Relaxed crystal structures

CaGa2S4 (Fddd), relaxed in r2SCAN:
{"group": "Fddd", "origin": 2, "cell": {"a": 12.148, "b": 20.134, "c": 20.226}, "sites": [["Ca", "8a", 0.125, 0.125, 0.125], ["Ca", "8b", 0.125, 0.125, 0.625], ["Ca", "16g", 0.125, 0.125, 0.3728], ["Ga", "32h", 0.0861, 0.3043, 0.2498], ["Ga", "32h", 0.1243, 0.2617, 0.7507], ["S", "32h", 0.0008, 0.344, 0.4986], ["S", "32h", 0.0015, 0.2502, 0.6652], ["S", "32h", 0.0015, 0.0002, 0.9147], ["S", "32h", 0.0158, 0.0813, 0.7513]]}

CaGa2Te4 (I422), relaxed in r2SCAN:
{"group": "I422", "cell": {"a": 8.145, "c": 6.695}, "sites": [["Ca", "2a", 0, 0, 0], ["Ga", "4c", 0, 0.5, 0], ["Te", "8j", 0.1771, 0.6771, 0.25]]}

MgGa2Te4 (I-42m), relaxed in r2SCAN:
{"group": "I-42m", "cell": {"a": 5.99, "c": 12.631}, "sites": [["Mg", "2a", 0, 0, 0], ["Ga", "4d", 0, 0.5, 0.25], ["Te", "8i", 0.2721, 0.2721, 0.1241]]}

MgAl2Se4 (R-3m), relaxed in r2SCAN:
{"group": "R-3m", "cell": {"a": 3.89, "c": 39.515}, "sites": [["Mg", "3a", 0, 0, 0], ["Al", "6c", 0, 0, 0.239], ["Se", "6c", 0, 0, 0.297], ["Se", "6c", 0, 0, 0.1209]]}

MgIn2Se4 (P-42m), relaxed in r2SCAN:
{"group": "P-42m", "cell": {"a": 5.818, "c": 5.938}, "sites": [["Mg", "1a", 0, 0, 0], ["In", "2f", 0.5, 0, 0.5], ["Se", "4n", 0.2662, 0.2662, 0.231]]}

MgIn2Se4 (P21/m), relaxed in r2SCAN:
{"group": "P2_1/m", "cell": {"a": 7.123, "b": 4.113, "c": 13.662, "beta": 99.67}, "sites": [["In", "2e", 0.2426, 0.25, -0.0013], ["In", "2e", 0.5247, 0.75, 0.3046], ["Mg", "2e", 0.0094, 0.25, 0.3026], ["Se", "2e", 0.9506, 0.25, 0.1081], ["Se", "2e", 0.4517, 0.75, 0.106], ["Se", "2e", 0.368, 0.25, 0.3736], ["Se", "2e", 0.8781, 0.75, 0.3748]]}

MgIn2Se4 (P-1), relaxed in r2SCAN:
{"group": "P-1", "cell": {"a": 7.094, "b": 8.192, "c": 13.723, "alpha": 90.11, "beta": 99.88, "gamma": 90.03}, "sites": [["In", "2i", 0.239, 0.1236, 0], ["Mg", "2i", 0.2483, 0.6264, -0.0011], ["Mg", "2i", 0.016, 0.124, 0.2947], ["In", "2i", 0.0078, 0.6249, 0.2927], ["In", "2i", 0.5185, 0.8785, 0.2944], ["In", "2i", 0.5159, 0.3705, 0.2902], ["Se", "2i", 0.9483, 0.1278, 0.1063], ["Se", "2i", 0.9526, 0.6212, 0.1034], ["Se", "2i", 0.4533, 0.8727, 0.1038], ["Se", "2i", 0.4492, 0.376, 0.1009], ["Se", "2i", 0.3739, 0.1258, 0.3746], ["Se", "2i", 0.3738, 0.6238, 0.3732], ["Se", "2i", 0.8742, 0.3731, 0.3736], ["Se", "2i", 0.8773, 0.8765, 0.3755]]}

MgIn2Se4 (I-4), relaxed in r2SCAN:
{"group": "I-4", "cell": {"a": 5.891, "c": 11.645}, "sites": [["Mg", "2a", 0, 0, 0], ["In", "2b", 0, 0, 0.5], ["In", "2c", 0, 0.5, 0.25], ["Se", "8g", 0.265, 0.2327, 0.1327]]}
